Relaxed point defects in GaP (F-43m)

Each is one defect in a periodic cell, named by the atoms that it adds and removes. Nearby atoms may have rearranged, and its site needn't be the most stable one. Unless it was free, the lattice is the bulk crystal's, which may come from another functional.

One P vacancy (Ga27P26, charge -3), relaxed in r2SCAN:
53
Lattice="-8.178 0 8.178 0 8.178 8.178 -8.178 8.178 0" pbc="T T T"
Ga -10.805 8.172 2.706
P -9.417 9.587 3.99
P -4.078 4.09 4.072
P -6.831 6.79 4.084
Ga -5.461 5.469 5.434
Ga -8.196 8.156 5.418
Ga -10.908 10.887 5.445
Ga -13.605 8.157 5.473
P -6.842 4.113 6.786
P -9.58 6.842 6.821
P -4.073 6.82 6.801
P -6.815 9.533 6.8
P -9.554 12.261 6.82
P -12.392 9.588 6.907
Ga -10.772 2.698 8.166
Ga -13.583 5.451 8.156
Ga -8.212 5.451 8.155
Ga -10.999 8.172 8.183
Ga -5.438 8.18 8.173
Ga -8.187 10.89 8.181
Ga -10.921 13.63 8.215
Ga -6.031 2.595 8.449
Ga -15.884 8.403 8.395
P -6.811 6.81 9.538
P -9.586 9.535 9.54
P -4.038 9.536 9.531
P -12.377 12.203 9.486
P -6.811 12.263 9.533
P -9.464 15.027 9.481
P -9.434 4.036 9.59
P -12.342 6.854 9.585
Ga -14.099 8.418 10.648
Ga -15.813 10.806 10.643
Ga -10.897 5.461 10.845
Ga -8.189 8.18 10.899
Ga -11.022 10.882 10.907
Ga -5.44 10.891 10.889
Ga -13.587 13.633 10.918
Ga -8.215 13.63 10.91
P -12.365 9.441 12.196
P -9.576 12.218 12.241
P -9.56 6.82 12.267
P -6.808 9.532 12.271
P -14.952 12.299 12.297
P -12.214 15.02 12.253
Ga -8.178 5.463 13.631
Ga -10.905 8.271 13.624
Ga -13.579 10.884 13.597
Ga -10.898 13.608 13.626
Ga -8.216 10.886 13.654
P -12.217 12.215 15.012
P -14.97 14.956 14.974
P -9.431 9.436 15.05

One P vacancy (Ga27P26, charge +1), relaxed in r2SCAN:
53
Lattice="-8.178 0 8.178 0 8.178 8.178 -8.178 8.178 0" pbc="T T T"
Ga -2.728 0.024 2.726
Ga -5.447 2.723 2.724
Ga -2.698 5.427 2.74
Ga -5.241 7.99 2.928
P -9.488 9.559 4.025
P -4.084 4.081 4.088
P -6.831 6.799 4.1
Ga -5.444 0.025 5.442
Ga -2.723 2.725 5.448
Ga -8.163 2.753 5.429
Ga -0.014 5.433 5.429
Ga -10.908 5.474 5.441
Ga -8.186 8.207 5.445
Ga -5.43 5.427 5.476
Ga -2.72 8.171 5.452
Ga -5.475 10.925 5.456
P -6.826 4.083 6.834
P -9.55 6.841 6.797
P -4.085 6.82 6.816
P -6.811 9.543 6.811
P -9.539 12.259 6.81
P -12.324 9.56 6.862
Ga -0.141 8.079 8.028
Ga -10.921 2.751 8.183
Ga -2.741 5.434 8.159
Ga -8.192 5.482 8.156
Ga -10.9 8.211 8.159
Ga -5.456 8.184 8.179
Ga -8.177 10.902 8.17
Ga -5.464 13.616 8.178
Ga -13.768 10.862 8.289
P -9.516 4.083 9.521
P -12.248 6.802 9.512
P -6.817 6.818 9.533
P -9.536 9.544 9.537
P -4.088 9.546 9.532
P -12.3 12.253 9.54
P -6.811 12.254 9.535
P -9.54 14.994 9.554
Ga -16.24 10.863 10.761
Ga -5.446 5.472 10.904
Ga -8.171 8.184 10.894
Ga -10.89 10.927 10.875
Ga -8.167 13.614 10.885
P -14.989 12.253 12.227
P -9.535 6.819 12.263
P -6.817 9.547 12.26
P -12.244 9.584 12.281
P -9.545 12.281 12.259
P -12.265 15.015 12.262
P -9.557 9.588 14.969
P -12.269 12.281 14.98
P -14.975 14.994 14.983

One P vacancy (Ga27P26, charge -1), relaxed in r2SCAN:
53
Lattice="-8.178 0 8.178 0 8.178 8.178 -8.178 8.178 0" pbc="T T T"
Ga -7.759 8.074 0.413
Ga -5.82 8.054 2.35
Ga -10.848 8.211 2.732
P -9.422 9.636 3.964
P -4.091 4.085 4.082
P -6.857 6.763 4.078
Ga -2.724 2.732 5.448
Ga -5.446 5.471 5.439
Ga -8.189 8.204 5.385
Ga -8.2 2.676 5.53
Ga -13.616 8.206 5.502
P -6.847 4.142 6.806
P -4.081 6.833 6.805
P -9.582 6.882 6.766
P -6.813 9.54 6.78
P -9.533 12.266 6.814
P -12.387 9.635 6.927
Ga -10.818 2.677 8.148
Ga -8.219 5.532 8.129
Ga -2.71 5.477 8.165
Ga -10.963 8.205 8.158
Ga -5.449 8.198 8.168
Ga -8.178 10.887 8.171
Ga -5.723 2.837 8.42
P -9.542 4.142 9.501
P -12.269 6.765 9.492
P -6.816 6.838 9.533
P -9.568 9.538 9.535
P -4.061 9.542 9.531
P -6.814 12.244 9.537
P -12.271 12.313 9.56
P -9.522 14.959 9.586
Ga -7.931 2.837 10.626
Ga -10.911 5.468 10.904
Ga -5.416 5.527 10.932
Ga -8.179 8.198 10.901
Ga -10.985 10.854 10.912
Ga -5.449 10.888 10.9
Ga -8.228 13.542 10.951
P -12.416 9.412 12.109
P -9.542 6.829 12.266
P -6.815 9.541 12.29
P -9.579 12.17 12.298
P -14.965 12.312 12.254
P -12.229 15.058 12.297
Ga -13.612 10.856 13.54
Ga -8.178 5.475 13.636
Ga -10.899 8.224 13.624
Ga -10.907 13.609 13.621
P -12.229 12.17 14.949
P -14.941 14.956 15.007
P -9.386 9.406 15.14
Ga -13.576 13.542 16.302

One P vacancy (Ga27P26, charge -2, atomic moments summing to 0.5 μB), relaxed in r2SCAN:
53
Lattice="-8.178 0 8.178 0 8.178 8.178 -8.178 8.178 0" pbc="T T T"
Ga -10.828 8.186 2.717
P -9.402 9.62 3.947
P -4.091 4.082 4.083
P -6.828 6.777 4.056
Ga -2.726 2.72 5.445
Ga -5.461 5.468 5.44
Ga -8.179 8.18 5.373
Ga -8.202 2.682 5.529
Ga -13.621 8.182 5.513
P -6.84 4.123 6.821
P -4.077 6.825 6.799
P -9.577 6.877 6.775
P -6.813 9.533 6.778
P -9.538 12.257 6.81
P -12.402 9.619 6.944
Ga -10.813 2.681 8.144
Ga -8.217 5.513 8.133
Ga -2.725 5.46 8.177
Ga -10.979 8.183 8.172
Ga -5.445 8.188 8.166
Ga -8.18 10.881 8.171
Ga -5.82 2.786 8.513
Ga -15.971 8.22 8.536
P -9.522 4.118 9.515
P -12.296 6.784 9.527
P -6.812 6.828 9.538
P -9.571 9.531 9.539
P -4.054 9.535 9.532
P -6.813 12.242 9.535
P -9.511 14.959 9.546
P -12.287 12.286 9.559
Ga -14.014 8.23 10.528
Ga -7.824 2.793 10.553
Ga -10.91 5.467 10.891
Ga -8.183 8.185 10.907
Ga -10.985 10.857 10.928
Ga -5.448 10.883 10.9
Ga -8.217 13.57 10.937
Ga -13.585 13.689 10.937
P -12.394 9.41 12.135
P -9.553 6.826 12.275
P -6.813 9.533 12.293
P -9.566 12.185 12.289
P -14.961 12.298 12.25
P -12.222 15.054 12.294
Ga -13.599 10.859 13.545
Ga -8.173 5.465 13.627
Ga -10.904 8.266 13.626
Ga -10.901 13.609 13.624
P -12.232 12.185 14.962
P -14.969 14.953 15.01
P -9.405 9.406 15.118
Ga -13.583 13.568 16.313

One P vacancy (Ga27P26, charge -4, atomic moments summing to 0.6 μB), loosely relaxed in r2SCAN:
53
Lattice="-8.178 0 8.178 0 8.178 8.178 -8.178 8.178 0" pbc="T T T"
Ga -5.446 2.728 2.72
Ga -8.21 5.474 2.742
Ga -10.853 8.149 2.726
P -6.809 6.845 4.043
P -9.49 9.553 4.039
P -4.089 4.108 4.078
Ga -2.729 2.718 5.445
Ga -5.501 5.479 5.435
Ga -8.19 8.147 5.414
Ga -8.191 2.712 5.508
Ga -13.61 8.149 5.472
P -6.781 4.058 6.839
P -9.54 6.801 6.82
P -4.083 6.83 6.793
P -6.821 9.533 6.802
P -9.546 12.287 6.813
P -12.318 9.551 6.851
Ga -10.811 2.713 8.171
Ga -8.181 5.404 8.163
Ga -13.595 5.469 8.155
Ga -10.952 8.15 8.164
Ga -5.444 8.178 8.172
Ga -8.185 10.907 8.17
Ga -10.918 13.652 8.22
Ga -15.933 8.495 8.502
Ga -14.058 10.644 8.506
P -6.813 6.805 9.538
P -9.559 9.535 9.529
P -4.064 9.534 9.543
P -12.334 12.222 9.494
P -6.817 12.272 9.536
P -9.494 15.029 9.506
P -9.463 4.039 9.588
P -12.32 6.86 9.56
Ga -14.069 8.535 10.531
Ga -15.939 10.667 10.596
Ga -10.903 5.471 10.836
Ga -8.183 8.179 10.902
Ga -10.985 10.894 10.904
Ga -13.61 13.596 10.91
P -12.359 9.473 12.182
P -15.005 12.254 12.243
P -9.551 6.824 12.267
P -6.805 9.534 12.271
P -9.55 12.221 12.262
P -12.249 14.979 12.261
Ga -10.908 8.288 13.616
Ga -13.607 10.897 13.577
Ga -10.892 13.604 13.627
Ga -16.317 13.656 13.628
P -12.238 12.226 14.994
P -14.989 15.008 15.01
P -9.45 9.458 15.067

One Ga vacancy (Ga26P27, charge -3), relaxed in r2SCAN:
53
Lattice="-8.178 0 8.178 0 8.178 8.178 -8.178 8.178 0" pbc="T T T"
P -4.095 4.102 4.086
P -6.83 6.821 4.052
P -9.552 9.548 4.062
Ga -8.188 8.182 5.425
Ga -5.468 5.488 5.451
Ga -10.896 10.912 5.46
P -6.809 4.08 6.805
P -9.547 6.809 6.81
P -4.067 6.817 6.821
P -12.291 9.548 6.807
P -6.818 9.539 6.813
P -9.54 12.3 6.818
Ga -8.181 5.431 8.177
Ga -10.93 8.182 8.173
Ga -5.433 8.181 8.182
Ga -13.705 10.845 8.245
Ga -8.182 10.928 8.177
Ga -10.866 13.68 8.264
P -15.151 9.423 9.381
P -9.554 4.079 9.548
P -12.301 6.819 9.53
P -6.812 6.806 9.546
P -9.543 9.539 9.543
P -4.073 9.548 9.549
P -12.279 12.243 9.526
P -6.824 12.304 9.534
P -9.478 15.093 9.458
Ga -13.714 8.275 10.82
Ga -16.29 10.845 10.828
Ga -10.904 5.486 10.895
Ga -8.175 8.18 10.927
Ga -10.926 10.907 10.929
Ga -5.473 10.914 10.889
Ga -13.621 13.601 10.917
Ga -8.279 13.685 10.851
Ga -10.871 16.281 10.86
P -9.534 6.817 12.296
P -12.266 9.501 12.271
P -6.81 9.546 12.292
P -15.011 12.243 12.257
P -9.522 12.242 12.281
P -12.267 14.989 12.268
Ga -13.61 10.907 13.611
Ga -10.917 13.598 13.619
Ga -10.822 8.27 13.716
Ga -8.252 10.834 13.711
Ga -16.268 13.681 13.674
Ga -13.67 16.28 13.668
P -12.254 12.241 15.014
P -15.071 15.093 15.063
P -9.372 9.398 15.167
Ga -10.829 10.833 16.286
Ga -13.68 13.683 16.26

One Ga vacancy (Ga26P27, charge -2, atomic moments summing to 0.6 μB), relaxed in r2SCAN:
53
Lattice="-8.178 0 8.178 0 8.178 8.178 -8.178 8.178 0" pbc="T T T"
P -4.094 4.1 4.087
P -6.813 6.829 4.063
P -9.533 9.559 4.067
Ga -8.182 8.181 5.432
Ga -2.728 2.728 5.451
Ga -5.468 5.476 5.453
P -6.813 4.078 6.812
P -9.544 6.816 6.814
P -4.076 6.825 6.806
P -6.814 9.543 6.81
P -12.289 9.559 6.826
P -9.548 12.279 6.81
Ga -8.181 5.436 8.177
Ga -10.925 8.181 8.177
Ga -5.439 8.18 8.177
Ga -8.182 10.918 8.176
Ga -10.899 13.655 8.209
Ga -13.717 10.852 8.252
P -15.156 9.404 9.379
P -9.545 4.077 9.546
P -12.292 6.828 9.547
P -6.816 6.814 9.542
P -9.548 9.544 9.545
P -4.075 9.557 9.531
P -12.284 12.25 9.533
P -6.818 12.282 9.542
P -9.518 15.008 9.503
Ga -13.708 8.284 10.827
Ga -16.281 10.852 10.819
Ga -10.902 5.475 10.892
Ga -8.18 8.18 10.92
Ga -2.692 8.176 10.864
Ga -10.927 10.911 10.927
Ga -5.46 10.909 10.899
Ga -13.626 13.62 10.91
Ga -8.224 13.658 10.888
P -9.55 6.824 12.284
P -12.266 9.511 12.27
P -6.827 9.557 12.285
P -15.003 12.25 12.252
P -9.531 12.248 12.285
P -12.268 15.003 12.269
Ga -13.611 10.911 13.61
Ga -10.911 13.617 13.625
Ga -16.323 13.655 13.638
Ga -5.494 8.177 13.668
Ga -10.827 8.278 13.708
Ga -8.255 10.845 13.717
P -12.251 12.247 15.006
P -15.031 15.007 15.022
P -9.372 9.387 15.164
Ga -10.818 10.844 16.283
Ga -13.647 13.657 16.317

One interstitial P atom (Ga27P28, charge +1), loosely relaxed in r2SCAN:
55
Lattice="-8.178 0 8.178 0 8.178 8.178 -8.178 8.178 0" pbc="T T T"
Ga -2.72 2.714 0.014
Ga -2.734 0.038 2.697
Ga -5.461 2.745 2.719
Ga -0.043 2.73 2.696
P -4.1 4.102 4.078
P -6.831 6.83 4.077
P -9.557 9.55 4.082
Ga -5.482 0.039 5.446
Ga -2.741 2.741 5.439
Ga -5.465 5.465 5.433
Ga -0.042 5.479 5.447
Ga -8.194 8.199 5.43
Ga -8.165 2.714 5.458
Ga -10.882 5.715 5.494
Ga -2.714 8.158 5.466
Ga -5.717 10.885 5.497
P -6.83 4.11 6.795
P -4.109 6.82 6.799
P -12.275 9.55 6.802
P -9.553 12.272 6.803
P -9.478 6.869 6.879
P -6.867 9.481 6.883
Ga -5.484 2.732 8.135
Ga -2.733 5.477 8.136
Ga -8.144 5.447 8.214
Ga -5.442 8.144 8.215
Ga -10.927 8.198 8.166
Ga -8.193 10.926 8.166
Ga -5.516 13.683 8.185
P -9.562 4.11 9.528
P -12.281 6.831 9.529
P -9.474 9.48 9.492
P -15.022 9.567 9.512
P -4.109 9.558 9.534
P -12.281 12.277 9.461
P -6.826 12.281 9.533
P -9.569 15.015 9.513
P -6.761 6.765 9.597
Ga -10.862 10.883 10.64
Ga -8.175 13.683 10.843
Ga -10.923 5.466 10.893
Ga -8.142 8.143 10.917
Ga -13.683 8.191 10.856
Ga -13.558 13.554 10.978
P -6.823 9.558 12.25
P -9.559 6.822 12.25
P -12.239 9.53 12.298
P -9.538 12.233 12.279
P -15.075 12.279 12.254
P -12.285 15.068 12.252
P -11.597 11.586 12.934
P -9.554 9.551 14.98
P -12.26 12.232 15.001
P -15.023 15.018 14.969
Ga -8.206 8.196 16.332

One interstitial P atom (Ga27P28, charge -1), loosely relaxed in r2SCAN:
55
Lattice="-8.178 0 8.178 0 8.178 8.178 -8.178 8.178 0" pbc="T T T"
Ga -8.158 10.862 2.717
P -6.792 6.792 4.045
P -4.059 4.057 4.061
P -9.534 9.489 4.051
Ga -5.342 0.228 5.349
Ga -8.166 2.777 5.415
Ga -5.411 5.45 5.411
Ga -8.163 8.151 5.421
Ga -10.874 10.864 5.422
P -6.792 4.109 6.793
P -9.537 6.793 6.793
P -4.047 6.794 6.793
P -6.791 9.493 6.794
P -12.222 9.59 6.828
P -9.542 12.184 6.76
P -7.613 14.575 7.612
Ga -10.843 13.602 8.141
Ga -8.246 0.228 8.235
Ga -5.417 2.777 8.168
Ga -8.172 5.45 8.173
Ga -10.891 8.164 8.155
Ga -5.421 8.152 8.167
Ga -8.151 10.877 8.151
Ga -2.705 10.863 8.169
P -9.518 4.056 9.529
P -12.257 6.797 9.504
P -6.793 6.793 9.543
P -9.52 9.522 9.523
P -4.044 9.487 9.54
P -14.937 9.587 9.535
P -6.749 12.181 9.533
P -12.234 12.283 9.533
P -9.517 14.972 9.52
Ga -8.134 13.597 10.834
Ga -10.881 5.435 10.88
Ga -13.609 8.164 10.869
Ga -8.156 8.165 10.894
Ga -10.882 10.897 10.881
Ga -5.418 10.863 10.873
Ga -13.627 13.599 10.929
Ga -10.877 16.254 10.886
P -12.242 9.523 12.24
P -6.824 9.587 12.227
P -15.009 12.188 12.236
P -9.528 12.284 12.23
P -12.243 14.973 12.247
P -9.508 6.799 12.258
Ga -10.874 8.167 13.608
Ga -13.61 10.878 13.615
Ga -16.345 13.609 13.613
Ga -10.92 13.599 13.623
P -14.152 14.575 14.148
P -9.538 9.592 14.934
P -12.214 12.178 15.009
Ga -13.6 13.607 16.325

One interstitial P atom (Ga27P28, charge -3), loosely relaxed in r2SCAN:
55
Lattice="-8.178 0 8.178 0 8.178 8.178 -8.178 8.178 0" pbc="T T T"
Ga -0.064 0.139 0.162
Ga -10.774 8.172 2.602
Ga -2.713 5.429 2.739
Ga -8.257 10.794 2.697
P -4.084 4.055 4.11
P -6.806 6.797 4.083
P -9.562 9.504 4.075
Ga -10.88 5.51 5.389
Ga -5.492 10.875 5.386
Ga -8.179 2.738 5.473
Ga -5.44 5.45 5.465
Ga -8.182 8.173 5.451
Ga -10.92 10.814 5.462
P -6.788 4.08 6.843
P -9.511 6.79 6.849
P -4.059 6.801 6.824
P -6.791 9.51 6.82
P -9.519 12.196 6.767
P -12.302 9.498 6.858
Ga -10.838 13.591 8.138
Ga -8.139 5.451 8.227
Ga -10.897 8.154 8.196
Ga -5.44 8.158 8.194
Ga -13.585 10.927 8.246
Ga -8.167 10.877 8.176
Ga -5.525 13.668 8.188
P -9.562 4.058 9.522
P -4.056 9.55 9.514
P -9.526 14.952 9.488
P -12.261 6.784 9.557
P -6.759 6.801 9.576
P -9.511 9.503 9.57
P -14.972 9.582 9.569
P -6.79 12.211 9.57
P -12.21 12.301 9.571
Ga -13.62 8.182 10.906
Ga -10.886 10.891 10.914
Ga -5.439 10.852 10.932
Ga -8.172 13.616 10.885
Ga -8.136 8.145 10.964
Ga -13.545 13.721 11.024
P -15.003 11.967 12.049
P -11.949 15.192 12.214
P -9.523 6.757 12.289
P -12.223 9.503 12.292
P -6.815 9.554 12.328
P -9.516 12.256 12.279
P -14.117 14.261 13.175
Ga -16.247 13.537 13.54
Ga -10.851 8.14 13.637
Ga -13.83 16.344 13.833
P -12.345 12.336 14.909
P -9.569 9.579 15.026
P -15.31 14.994 15.378
Ga -10.997 10.988 16.274

One interstitial P atom (Ga27P28, charge +2, atomic moments summing to 0.5 μB), loosely relaxed in r2SCAN:
55
Lattice="-8.178 0 8.178 0 8.178 8.178 -8.178 8.178 0" pbc="T T T"
Ga -5.453 8.16 2.727
Ga -2.81 5.521 2.804
Ga -10.884 8.138 2.757
Ga -8.143 10.85 2.811
P -4.074 4.053 4.106
P -6.824 6.807 4.082
P -9.546 9.513 4.111
Ga -5.375 5.52 5.372
Ga -2.796 8.11 5.387
Ga -10.889 5.419 5.469
Ga -13.603 8.138 5.476
Ga -8.166 8.174 5.456
Ga -10.88 10.884 5.477
Ga -5.468 10.877 5.457
Ga -8.172 13.598 5.479
P -6.771 4.046 6.818
P -9.561 6.828 6.797
P -4.073 6.791 6.846
P -12.247 9.514 6.811
P -6.813 9.519 6.827
P -9.53 12.242 6.83
P -8.509 3.07 7.852
Ga -8.162 5.65 8.197
Ga -10.902 8.175 8.191
Ga -5.454 8.172 8.176
Ga -13.547 10.852 8.214
Ga -8.171 10.885 8.188
Ga -2.929 10.871 8.206
Ga -10.88 13.599 8.19
Ga -5.463 13.611 8.195
Ga -8.136 16.261 8.223
P -12.276 6.808 9.533
P -9.532 9.52 9.545
P -6.809 12.241 9.549
P -9.542 4.044 9.588
P -6.763 6.827 9.596
P -14.982 9.518 9.553
P -4.115 9.475 9.6
P -12.251 12.26 9.554
P -9.543 14.961 9.56
Ga -8.183 8.173 10.904
Ga -10.902 10.877 10.891
Ga -5.453 10.897 10.905
Ga -13.605 13.597 10.933
Ga -8.161 13.611 10.895
P -6.759 9.476 12.244
P -9.554 12.264 12.241
P -9.513 6.793 12.285
P -12.276 9.541 12.26
P -14.984 12.259 12.286
P -12.248 14.957 12.291
Ga -8.153 10.871 13.431
P -9.521 9.484 15.018
P -12.296 12.265 14.981
P -14.978 14.96 14.994

One interstitial P atom (Ga27P28, charge -2, atomic moments summing to 0.5 μB), loosely relaxed in r2SCAN:
55
Lattice="-8.178 0 8.178 0 8.178 8.178 -8.178 8.178 0" pbc="T T T"
Ga -8.186 10.848 2.733
P -6.798 6.775 4.036
P -9.557 9.455 4.034
P -4.056 4.054 4.055
Ga -5.414 5.446 5.412
Ga -8.17 8.14 5.411
Ga -10.867 10.848 5.399
Ga -5.428 10.856 5.439
Ga -5.87 0.464 5.872
P -9.524 12.172 6.744
P -6.796 4.111 6.795
P -9.545 6.777 6.783
P -4.036 6.773 6.798
P -6.791 9.467 6.796
P -12.218 9.631 6.857
Ga -7.741 0.453 7.747
P -7.765 14.591 7.763
Ga -10.908 8.15 8.146
Ga -8.15 10.863 8.15
Ga -5.375 2.836 8.211
Ga -8.175 5.45 8.176
Ga -5.408 8.139 8.173
Ga -2.722 10.845 8.195
Ga -10.828 13.567 8.152
P -9.423 14.927 9.422
P -9.526 4.051 9.534
P -12.278 6.777 9.485
P -6.782 6.777 9.549
P -9.516 9.491 9.517
P -6.738 12.169 9.52
P -4.028 9.45 9.563
P -14.906 9.636 9.551
P -12.201 12.297 9.56
Ga -8.148 13.565 10.823
Ga -10.883 5.441 10.88
Ga -8.149 8.149 10.908
Ga -13.616 8.151 10.854
Ga -5.399 10.844 10.865
Ga -10.879 10.861 10.876
Ga -13.61 13.562 10.933
Ga -10.875 16.12 10.888
P -12.239 9.492 12.242
P -6.86 9.628 12.22
P -9.557 12.294 12.196
P -9.49 6.776 12.277
P -15.012 12.17 12.251
P -12.335 14.916 12.339
Ga -10.855 8.151 13.617
Ga -8.216 11.008 13.554
Ga -10.924 13.56 13.605
Ga -16.25 13.669 13.689
P -13.991 14.605 13.978
P -9.549 9.628 14.916
P -12.228 12.165 15.018
Ga -13.683 13.666 16.235

One interstitial Ga atom (Ga28P27, charge +3), loosely relaxed in r2SCAN:
55
Lattice="-8.178 0 8.178 0 8.178 8.178 -8.178 8.178 0" pbc="T T T"
Ga -0.075 0.067 0.078
Ga -2.652 2.644 0.086
Ga -5.445 5.464 0.159
Ga -2.664 0.068 2.663
Ga -0.084 2.645 2.653
Ga -5.453 2.744 2.744
Ga -2.747 5.444 2.749
Ga -8.166 5.456 2.741
Ga -5.461 8.16 2.748
P -4.093 4.086 4.097
P -6.811 6.804 4.096
P -9.547 9.532 4.122
Ga -0.156 5.466 5.446
Ga -8.16 8.16 5.448
Ga -5.448 10.749 5.448
Ga -5.459 0.158 5.458
Ga -8.166 2.74 5.459
Ga -2.741 2.742 5.455
Ga -5.452 5.448 5.454
Ga -10.749 5.452 5.461
Ga -2.745 8.161 5.462
P -6.81 4.086 6.814
P -9.517 6.839 6.846
P -4.092 6.804 6.814
P -6.833 9.519 6.836
P -12.242 9.56 6.845
P -9.556 12.249 6.835
Ga -5.458 2.739 8.168
Ga -8.161 5.442 8.161
Ga -2.739 5.455 8.168
Ga -10.892 8.192 8.189
Ga -5.447 8.159 8.16
Ga -8.18 10.904 8.181
P -9.543 4.12 9.546
P -6.846 6.841 9.517
P -14.967 9.534 9.546
P -4.123 9.533 9.549
P -9.54 9.555 9.539
P -12.249 12.244 9.523
P -12.235 6.844 9.569
P -6.833 12.249 9.56
P -9.547 14.968 9.551
Ga -5.461 5.453 10.749
Ga -8.191 8.195 10.89
Ga -10.9 10.903 10.9
P -9.566 6.846 12.236
P -12.243 9.516 12.245
P -6.845 9.561 12.242
P -9.521 12.243 12.25
P -14.998 12.253 12.256
P -12.273 14.98 12.276
Ga -13.641 13.628 13.641
P -9.542 9.535 14.971
P -12.253 12.252 15.003
P -14.998 15.001 15.002

One interstitial Ga atom (Ga28P27, charge +2, atomic moments summing to 0.6 μB), relaxed in r2SCAN:
55
Lattice="-8.178 0 8.178 0 8.178 8.178 -8.178 8.178 0" pbc="T T T"
Ga -0.062 0.047 0.068
Ga -2.671 2.658 0.06
Ga -5.452 5.455 0.134
Ga -2.662 0.046 2.669
Ga -5.447 2.735 2.737
Ga -0.057 2.656 2.674
Ga -2.739 5.445 2.739
Ga -8.171 5.46 2.737
Ga -5.462 8.17 2.74
P -4.092 4.088 4.095
P -6.813 6.81 4.096
P -9.544 9.535 4.107
Ga -2.735 2.735 5.449
Ga -8.17 8.171 5.446
Ga -5.454 0.129 5.454
Ga -8.172 2.735 5.461
Ga -10.773 5.456 5.456
Ga -5.454 5.451 5.454
Ga -0.134 5.456 5.452
Ga -2.739 8.17 5.463
Ga -5.454 10.775 5.454
P -6.814 4.089 6.816
P -9.52 6.837 6.839
P -4.094 6.81 6.815
P -6.834 9.521 6.836
P -12.248 9.56 6.839
P -9.563 12.25 6.835
Ga -5.46 2.735 8.172
Ga -8.171 5.445 8.17
Ga -2.736 5.46 8.172
Ga -10.899 8.188 8.187
Ga -5.445 8.171 8.17
Ga -8.183 10.906 8.183
P -9.542 4.106 9.546
P -6.839 6.837 9.522
P -14.979 9.535 9.543
P -9.543 9.549 9.543
P -4.105 9.534 9.548
P -12.251 12.249 9.523
P -9.541 14.978 9.545
P -12.247 6.836 9.566
P -6.833 12.249 9.565
Ga -5.456 5.456 10.774
Ga -8.188 8.189 10.898
Ga -10.903 10.905 10.903
P -9.564 6.838 12.248
P -6.838 9.56 12.249
P -15.018 12.24 12.246
P -12.251 9.521 12.253
P -9.521 12.249 12.253
P -12.25 15.003 12.253
Ga -13.633 13.635 13.631
P -9.539 9.534 14.982
P -12.24 12.239 15.022
P -15.011 15.003 15.014

Ga in place of one P atom (Ga28P26, charge -2), relaxed in r2SCAN:
54
Lattice="-8.178 0 8.178 0 8.178 8.178 -8.178 8.178 0" pbc="T T T"
Ga -5.447 2.732 2.728
Ga -8.184 5.468 2.734
Ga -10.886 8.173 2.732
P -4.085 4.1 4.09
P -6.802 6.813 4.092
P -9.555 9.554 4.106
Ga -5.474 5.468 5.443
Ga -8.182 8.172 5.435
Ga -10.903 10.897 5.45
Ga -8.173 2.723 5.482
Ga -10.9 5.445 5.453
Ga -13.622 8.172 5.468
P -6.783 4.1 6.803
P -9.53 6.803 6.822
P -4.081 6.82 6.806
P -6.816 9.538 6.809
P -12.246 9.553 6.798
P -9.542 12.277 6.811
Ga -10.873 2.723 8.178
Ga -8.17 5.421 8.181
Ga -13.619 5.469 8.168
Ga -16.315 8.197 8.219
Ga -10.916 8.172 8.171
Ga -5.447 8.177 8.174
Ga -13.63 10.889 8.186
Ga -8.18 10.91 8.172
Ga -10.898 13.643 8.196
P -6.811 6.807 9.541
P -9.541 9.539 9.537
P -4.081 9.538 9.545
Ga -14.995 9.587 9.533
P -12.249 12.282 9.52
P -6.813 12.272 9.54
P -9.548 14.985 9.531
P -9.551 4.102 9.565
P -12.258 6.811 9.55
Ga -10.908 5.467 10.88
Ga -13.673 8.209 10.854
Ga -8.177 8.177 10.906
Ga -16.345 10.89 10.896
Ga -10.925 10.905 10.905
Ga -13.628 13.605 10.903
P -9.546 6.821 12.272
P -12.271 9.518 12.258
P -6.807 9.538 12.273
P -15.012 12.281 12.28
P -9.535 12.251 12.271
P -12.267 14.983 12.264
Ga -10.905 8.225 13.626
Ga -13.626 10.904 13.603
Ga -16.335 13.644 13.632
P -9.533 9.512 14.998
P -12.262 12.251 14.994
P -15.002 14.986 14.983

Ga in place of one P atom (Ga28P26, charge -1, atomic moments summing to 0.6 μB), relaxed in r2SCAN:
54
Lattice="-8.178 0 8.178 0 8.178 8.178 -8.178 8.178 0" pbc="T T T"
Ga -5.45 2.725 2.724
Ga -8.18 5.457 2.73
Ga -10.884 8.173 2.714
Ga -5.459 8.18 2.721
P -4.087 4.086 4.088
P -6.799 6.795 4.097
P -9.521 9.55 4.072
Ga -5.46 5.459 5.446
Ga -8.166 8.173 5.435
Ga -2.725 2.728 5.451
Ga -10.901 5.45 5.453
Ga -13.637 8.172 5.466
P -6.82 4.112 6.796
P -9.543 6.828 6.81
P -4.086 6.809 6.812
P -12.282 9.55 6.832
P -6.81 9.539 6.81
P -9.538 12.263 6.815
Ga -5.466 2.815 8.19
Ga -13.623 5.458 8.171
Ga -8.183 5.46 8.171
Ga -16.347 8.177 8.178
Ga -10.918 8.173 8.187
Ga -5.447 8.177 8.175
Ga -8.175 10.903 8.178
Ga -10.899 13.636 8.183
P -9.554 4.11 9.534
P -6.811 6.813 9.542
Ga -14.994 9.506 9.537
P -9.543 9.539 9.542
P -4.08 9.538 9.539
P -6.811 12.266 9.54
P -9.547 14.972 9.527
P -12.256 6.796 9.553
P -12.247 12.29 9.55
Ga -8.157 2.813 10.89
Ga -10.907 5.458 10.893
Ga -8.179 8.177 10.906
Ga -10.918 10.894 10.916
Ga -13.618 13.641 10.913
P -9.54 6.807 12.267
P -12.255 9.51 12.276
P -6.812 9.538 12.271
P -14.981 12.291 12.286
P -9.54 12.257 12.271
P -12.255 15.007 12.273
Ga -10.903 8.194 13.627
Ga -13.614 10.894 13.613
Ga -8.187 10.893 13.646
Ga -16.346 13.636 13.633
P -9.546 9.508 14.981
P -12.259 12.257 14.991
P -15.003 14.972 14.981
Ga -10.882 10.892 16.342
